Relaxed structures from a DFT study of the gas-phase ligand exchange HfCl4 + Al(C2H5)3 → Hf(C2H5)Cl3 + Al(C2H5)2Cl

They can include metastable forms and fragments. Learned potentials proposed many of the starting structures.

A free molecule (2 C, 3 Cl, 5 H and 1 Hf atoms, singlet), relaxed in ωB97X-D3(BJ):
11
pbc="F F F"
Hf 0.453 -0.928 1.248
C 0.107 0.811 -0.004
H -0.511 1.526 0.572
H 1.082 1.311 -0.166
C -0.561 0.451 -1.341
H -0.732 1.34 -1.97
H -1.542 -0.03 -1.188
H 0.058 -0.247 -1.93
Cl 1.854 -2.3 -0.014
Cl 1.457 -0.106 3.183
Cl -1.666 -1.829 1.611

The products' complex (1 Al, 6 C, 4 Cl, 15 H and 1 Hf atoms, singlet), relaxed in ωB97X-D3(BJ):
27
pbc="F F F"
Hf -2.095 1.313 0.707
Cl -4.023 0.213 1.449
Cl 0.337 2.081 0.947
Cl -2.675 3.509 1.285
Cl -0.881 -0.916 0.996
Al 1.18 -0.01 0.55
C -2.372 1.326 -1.44
H -1.545 1.924 -1.869
H -3.288 1.928 -1.598
C -2.493 -0.044 -2.124
H -1.563 -0.626 -2.036
H -3.299 -0.647 -1.676
H -2.717 0.057 -3.199
C 1.46 -0.193 -1.367
H 2.411 0.299 -1.641
H 0.676 0.366 -1.909
C 1.475 -1.661 -1.827
H 2.272 -2.237 -1.326
H 1.64 -1.761 -2.913
H 0.523 -2.168 -1.597
C 2.366 -0.486 2.015
H 2.652 -1.547 1.898
H 3.308 0.081 1.894
C 1.783 -0.248 3.416
H 2.487 -0.528 4.218
H 0.862 -0.834 3.576
H 1.52 0.811 3.571

An intermediate (1 Al, 6 C, 4 Cl, 15 H and 1 Hf atoms, singlet), relaxed in ωB97X-D3(BJ):
27
pbc="F F F"
Hf -2.295 -0.626 0.867
Cl -4.044 0.93 1.004
Cl -3.426 -2.593 0.276
Cl -1.819 -1.037 3.133
Cl -1.918 -0.08 -1.662
Al -0.025 0.136 -0.469
C 1.559 0.623 -1.475
H 1.283 1.43 -2.177
H 2.314 1.065 -0.801
C 2.162 -0.559 -2.252
H 3.035 -0.26 -2.856
H 1.429 -1.006 -2.944
H 2.499 -1.363 -1.576
C -0.022 -1.707 0.366
H 0.261 -2.2 -0.585
H -0.74 -2.441 0.776
C 1.191 -1.625 1.313
H 0.894 -1.243 2.299
H 1.662 -2.61 1.461
H 1.978 -0.955 0.924
C -0.699 1.409 0.945
H -1.357 1.355 1.832
H 0.297 1.459 1.432
C -0.996 2.718 0.193
H -0.899 3.599 0.847
H -0.31 2.87 -0.657
H -2.017 2.709 -0.214

An intermediate (1 Al, 6 C, 4 Cl, 15 H and 1 Hf atoms, singlet), relaxed in ωB97X-D3(BJ):
27
pbc="F F F"
Hf -2.396 -0.917 0.515
Cl -4.283 0.472 0.595
Cl -3.406 -2.965 -0.024
Cl -1.887 -1.197 2.79
Cl -1.96 -0.368 -1.979
Al -0.082 -0.113 -0.738
C 1.472 0.511 -1.715
H 2.391 0.362 -1.121
H 1.59 -0.132 -2.606
C 1.348 1.983 -2.141
H 2.207 2.317 -2.746
H 1.289 2.655 -1.268
H 0.441 2.158 -2.743
C -0.055 -1.973 0.042
H 0.236 -2.441 -0.92
H -0.811 -2.697 0.398
C 1.131 -1.999 1.026
H 0.819 -1.671 2.027
H 1.554 -3.012 1.123
H 1.954 -1.339 0.704
C -0.868 1.175 0.604
H -0.929 2.005 -0.127
H -1.819 1.309 1.15
C 0.288 1.42 1.593
H 0.227 2.422 2.048
H 0.272 0.682 2.407
H 1.276 1.352 1.107
